Relaxed structures: P213 OsSi(110) on F-43m ZnSe(110)

2 cells of OsSi(110) on 3 of ZnSe(110), with [1-10] along [1-1-2]; the film is strained by +3.0% and +3.0% in the plane and −1.7% along its normal. The learned potential PET-MAD placed the film on the substrate, for up to three pairs of terminations. DFT then relaxed up to 6 Å on each side of the interface, with the rest of the substrate held and the rest of the film rigid, and the same atoms of each slab alone.

The interface (56 Os, 30 Se, 56 Si and 30 Zn atoms), relaxed in r2SCAN+rVV10:
172
Lattice="3.9914 5.6447 0 -7.9828 5.6447 0 0 0 56" pbc="T T F"
Se -3.995 4.356 7.095
Se -0.003 4.356 7.095
Se -3.995 10.001 7.095
Zn -2 3.236 7.727
Zn 1.991 3.236 7.727
Zn -2 8.88 7.727
Zn -3.991 5.633 9.164
Zn 0.001 5.633 9.164
Zn -3.991 11.277 9.164
Se -5.988 7.052 9.265
Se -1.996 7.052 9.265
Se 1.995 7.052 9.265
Se -3.991 4.252 11.22
Se 0 4.252 11.22
Se -3.991 9.897 11.22
Zn -1.994 2.833 11.263
Zn 1.997 2.833 11.263
Zn -1.994 8.478 11.263
Zn 0 0 13.233
Se -1.996 1.411 13.233
Zn -3.991 5.645 13.233
Zn 0 5.645 13.233
Se -5.987 7.056 13.233
Se -1.996 7.056 13.233
Zn -1.996 2.822 15.229
Zn 1.996 2.822 15.229
Se -3.991 4.234 15.229
Se 0 4.234 15.229
Zn -1.996 8.467 15.229
Se -3.991 9.878 15.229
Zn 0 0 17.225
Se -1.996 1.411 17.225
Zn -3.991 5.645 17.225
Zn 0 5.645 17.225
Se -5.987 7.056 17.225
Se -1.996 7.056 17.225
Zn -1.996 2.822 19.22
Zn 1.996 2.822 19.22
Se -3.991 4.234 19.22
Se 0 4.234 19.22
Zn -1.996 8.467 19.22
Se -3.991 9.878 19.22
Se -5.986 7.004 21.144
Zn 3.984 5.635 21.224
Zn -0.039 5.69 21.196
Se 1.991 7.037 21.181
Zn -3.979 5.568 21.282
Se -2.022 7.074 21.256
Zn 1.893 2.962 22.92
Zn -2.051 2.95 23.046
Se -0.062 4.329 23.231
Zn -1.863 8.52 23.233
Se -3.983 9.778 23.19
Se -3.982 4.36 23.367
Se -6.456 7.037 24.872
Se 1.869 6.958 24.918
Zn -4.125 10.735 25.447
Se -1.816 7.073 25.576
Zn -0.498 4.883 25.661
Zn -4.747 8.247 26.048
Si 0.303 2.533 26.517
Si -3.586 4.773 26.469
Os -1.989 2.945 26.999
Os -5.76 5.609 27.07
Si 2.016 6.094 27.186
Si -1.889 8.977 27.226
Os -3.302 7.031 27.773
Os 0.592 4.361 27.904
Os -0.392 7.189 27.897
Os -4.346 9.967 27.85
Os 0.145 1.499 28.625
Si -1.572 5.149 28.648
Si -5.517 7.892 28.58
Os -3.839 4.304 28.764
Si -2.569 2.329 29.265
Si -6.567 5.166 29.254
Si 2.356 5.087 29.736
Si -1.6 7.922 29.773
Si 0.116 3.238 30.314
Os -3.926 8.427 30.314
Os 0.057 5.665 30.386
Si -3.893 6.045 30.387
Os -1.416 1.457 31.113
Os -5.439 4.276 31.14
Os -2.44 4.257 31.213
Os -6.438 7.081 31.171
Os 2.114 4.27 31.966
Os -1.877 7.092 31.966
Si 0.39 7.884 31.981
Si -3.602 10.707 31.981
Si -0.639 5.08 32.551
Si -4.63 7.902 32.551
Si 0.386 2.292 33.06
Si -3.606 5.115 33.06
Os -1.926 2.792 33.643
Os -5.917 5.615 33.643
Si 2.074 6.037 33.625
Si -1.917 8.859 33.625
Os 0.556 4.288 34.423
Os -3.436 7.11 34.423
Os -0.465 7.082 34.482
Os -4.457 9.905 34.482
Os 0.119 1.447 35.263
Os -3.873 4.27 35.263
Si -1.606 5.062 35.278
Si -5.597 7.884 35.278
Si -2.635 2.258 35.848
Si -6.626 5.08 35.848
Si 2.381 5.115 36.357
Si -1.61 7.937 36.357
Si 0.078 3.214 36.922
Os 0.07 5.615 36.94
Si -3.913 6.037 36.922
Os -3.921 8.437 36.94
Os -1.44 1.466 37.72
Os -5.431 4.288 37.72
Os -2.461 4.26 37.779
Os -6.453 7.082 37.779
Os 2.114 4.27 38.56
Os -1.877 7.092 38.56
Si 0.39 7.884 38.575
Si -3.602 10.707 38.575
Si -0.639 5.08 39.145
Si -4.63 7.902 39.145
Si 0.386 2.292 39.654
Si -3.606 5.115 39.654
Os -1.926 2.792 40.237
Os -5.917 5.615 40.237
Si 2.074 6.037 40.219
Si -1.917 8.859 40.219
Os 0.556 4.288 41.017
Os -3.436 7.11 41.017
Os -0.465 7.082 41.076
Os -4.457 9.905 41.076
Os 0.119 1.447 41.857
Os -3.873 4.27 41.857
Si -1.606 5.062 41.872
Si -5.597 7.884 41.872
Si -2.635 2.258 42.442
Si -6.626 5.08 42.442
Si 2.381 5.115 42.95
Si -1.61 7.937 42.95
Si 0.078 3.214 43.516
Os 0.07 5.615 43.534
Si -3.913 6.037 43.516
Os -3.921 8.437 43.534
Os -1.44 1.444 44.3
Os -5.431 4.267 44.3
Os -2.452 4.233 44.353
Os -6.443 7.056 44.353
Os 2.08 4.279 45.142
Os -1.911 7.101 45.142
Si 0.366 7.797 45.153
Si -3.626 10.619 45.153
Si -0.618 5.075 45.739
Si -4.609 7.898 45.739
Si 0.29 2.162 46.173
Si -3.701 4.985 46.173
Os -1.971 2.76 46.77
Os -5.962 5.582 46.77
Si 2.005 5.898 47.039
Si -1.987 8.721 47.039
Os 0.476 4.066 47.572
Os -3.515 6.889 47.572
Os -0.431 6.904 47.576
Os -4.422 9.727 47.576
Os -0.009 1.312 48.321
Os -4 4.135 48.321
Si -1.746 5.02 48.3
Si -5.738 7.842 48.3
Si -2.652 2.149 48.94
Si -6.643 4.971 48.94

The strained slab of P213 OsSi(110) alone (56 Os and 56 Si atoms), relaxed in r2SCAN+rVV10:
112
Lattice="3.9914 5.6447 0 -7.9828 5.6447 0 0 0 35.84" pbc="T T F"
Si 0.308 2.644 6.659
Si -3.397 5.056 6.715
Si 2.114 6.287 7.331
Si -1.917 8.972 7.308
Os -1.908 3.05 7.353
Os -5.733 5.664 7.446
Os 0.807 4.447 8.097
Os -3.248 7.136 8.088
Os -0.276 7.256 8.116
Os -4.217 10.107 8.109
Si -5.474 8.059 8.484
Si -1.505 5.224 8.619
Os 0.234 1.574 8.809
Os -3.8 4.375 8.959
Si -2.532 2.407 9.511
Si -6.524 5.238 9.55
Si 2.398 5.144 9.918
Si -1.596 7.968 9.919
Si 0.167 3.29 10.478
Os 0.054 5.682 10.535
Si -3.856 6.116 10.545
Os -3.937 8.493 10.515
Os -1.383 1.485 11.313
Os -5.406 4.286 11.357
Os -2.435 4.271 11.405
Os -6.42 7.093 11.369
Os 2.106 4.284 12.141
Os -1.885 7.106 12.141
Si 0.382 7.898 12.156
Si -3.61 10.721 12.156
Si -0.647 5.094 12.727
Si -4.639 7.916 12.727
Si 0.377 2.306 13.235
Si -3.614 5.129 13.235
Os -1.934 2.807 13.818
Os -5.925 5.629 13.818
Si 2.066 6.051 13.8
Si -1.926 8.873 13.8
Os 0.547 4.302 14.599
Os -3.444 7.124 14.599
Os -0.474 7.096 14.657
Os -4.465 9.919 14.657
Os 0.11 1.461 15.438
Os -3.881 4.284 15.438
Si -1.614 5.076 15.453
Si -5.606 7.898 15.453
Si -2.643 2.272 16.024
Si -6.634 5.094 16.024
Si 2.373 5.129 16.532
Si -1.618 7.951 16.532
Si 0.07 3.228 17.097
Os 0.062 5.629 17.115
Si -3.921 6.051 17.097
Os -3.93 8.451 17.115
Os -1.448 1.48 17.896
Os -5.44 4.302 17.896
Os -2.469 4.274 17.954
Os -6.461 7.096 17.954
Os 2.106 4.284 18.735
Os -1.885 7.106 18.735
Si 0.382 7.898 18.75
Si -3.61 10.721 18.75
Si -0.647 5.094 19.321
Si -4.639 7.916 19.321
Si 0.377 2.306 19.829
Si -3.614 5.129 19.829
Os -1.934 2.807 20.412
Os -5.925 5.629 20.412
Si 2.066 6.051 20.394
Si -1.926 8.873 20.394
Os 0.547 4.302 21.192
Os -3.444 7.124 21.192
Os -0.474 7.096 21.251
Os -4.465 9.919 21.251
Os 0.11 1.461 22.032
Os -3.881 4.284 22.032
Si -1.614 5.076 22.047
Si -5.606 7.898 22.047
Si -2.643 2.272 22.617
Si -6.634 5.094 22.617
Si 2.373 5.129 23.126
Si -1.618 7.951 23.126
Si 0.07 3.228 23.691
Os 0.062 5.629 23.709
Si -3.921 6.051 23.691
Os -3.93 8.451 23.709
Os -1.448 1.458 24.475
Os -2.46 4.247 24.528
Os -5.439 4.281 24.475
Os -6.452 7.07 24.528
Os 2.072 4.293 25.317
Os -1.92 7.115 25.317
Si 0.358 7.811 25.328
Si -3.634 10.633 25.328
Si -0.626 5.089 25.915
Si -4.618 7.912 25.915
Si 0.282 2.176 26.348
Si -3.71 4.999 26.348
Os -1.979 2.773 26.946
Os -5.971 5.596 26.946
Si 1.996 5.912 27.214
Si -1.995 8.735 27.214
Os 0.468 4.08 27.748
Os -3.524 6.903 27.748
Os -0.439 6.918 27.751
Os -4.43 9.741 27.751
Os -0.017 1.326 28.496
Os -4.008 4.149 28.496
Si -1.755 5.034 28.475
Si -5.746 7.856 28.475
Si -2.66 2.163 29.116
Si -6.652 4.985 29.116
